Relaxed structures from a DFT study of a 5-layer stack of WSe2 in AbA CaC AcA CaC AcA stacking; sites lettered from the bottom, anions in capitals

They can include metastable forms, forms that only their symmetry keeps from distorting, and reference structures, such as a clean host or a free molecule. Many lattices were held, and may come from another functional.

A free-standing sheet (10 Se and 5 W atoms), relaxed in r2SCAN+rVV10:
15
Lattice="2.8606 -1.6516 0 2.8606 1.6516 0 0 0 44" pbc="T T F"
Se 0 0 7.122
W 1.907 0 8.789
Se 0 0 10.456
Se 3.814 0 13.738
W 0 0 15.406
Se 3.814 0 17.074
Se 0 0 20.334
W 3.814 0 22.002
Se 0 0 23.671
Se 3.814 0 26.932
W 0 0 28.6
Se 3.814 0 30.268
Se 0 0 33.535
W 3.814 0 35.204
Se 0 0 36.871

A free-standing sheet (10 Se and 5 W atoms), relaxed in rev-vdW-DF2:
15
Lattice="2.857 -1.6495 0 2.857 1.6495 0 0 0 44" pbc="T T F"
Se 0 0 7.196
W 1.905 0 8.882
Se 0 0 10.57
Se 3.809 0 13.757
W 0 0 15.445
Se 3.809 0 17.134
Se 0 0 20.313
W 3.809 0 22.001
Se 0 0 23.69
Se 3.809 0 26.869
W 0 0 28.558
Se 3.809 0 30.247
Se 0 0 33.425
W 3.809 0 35.114
Se 0 0 36.8

A free-standing sheet (10 Se and 5 W atoms), relaxed in optB86b-vdW:
15
Lattice="2.855 -1.6483 0 2.855 1.6483 0 0 0 44" pbc="T T F"
Se 0 0 7.17
W 1.903 0 8.857
Se 0 0 10.545
Se 3.807 0 13.745
W 0 0 15.434
Se 3.807 0 17.123
Se 0 0 20.313
W 3.807 0 22.002
Se 0 0 23.691
Se 3.807 0 26.881
W 0 0 28.57
Se 3.807 0 30.259
Se 0 0 33.448
W 3.807 0 35.137
Se 0 0 36.824

A free-standing sheet (10 Se and 5 W atoms), relaxed in LDA:
15
Lattice="2.8167 -1.6262 0 2.8167 1.6262 0 0 0 44" pbc="T T F"
Se 0 0 7.481
W 1.878 0 9.152
Se 0 0 10.824
Se 3.756 0 13.908
W 0 0 15.581
Se 3.756 0 17.255
Se 0 0 20.33
W 3.756 0 22.003
Se 0 0 23.677
Se 3.756 0 26.752
W 0 0 28.425
Se 3.756 0 30.099
Se 0 0 33.165
W 3.756 0 34.839
Se 0 0 36.509
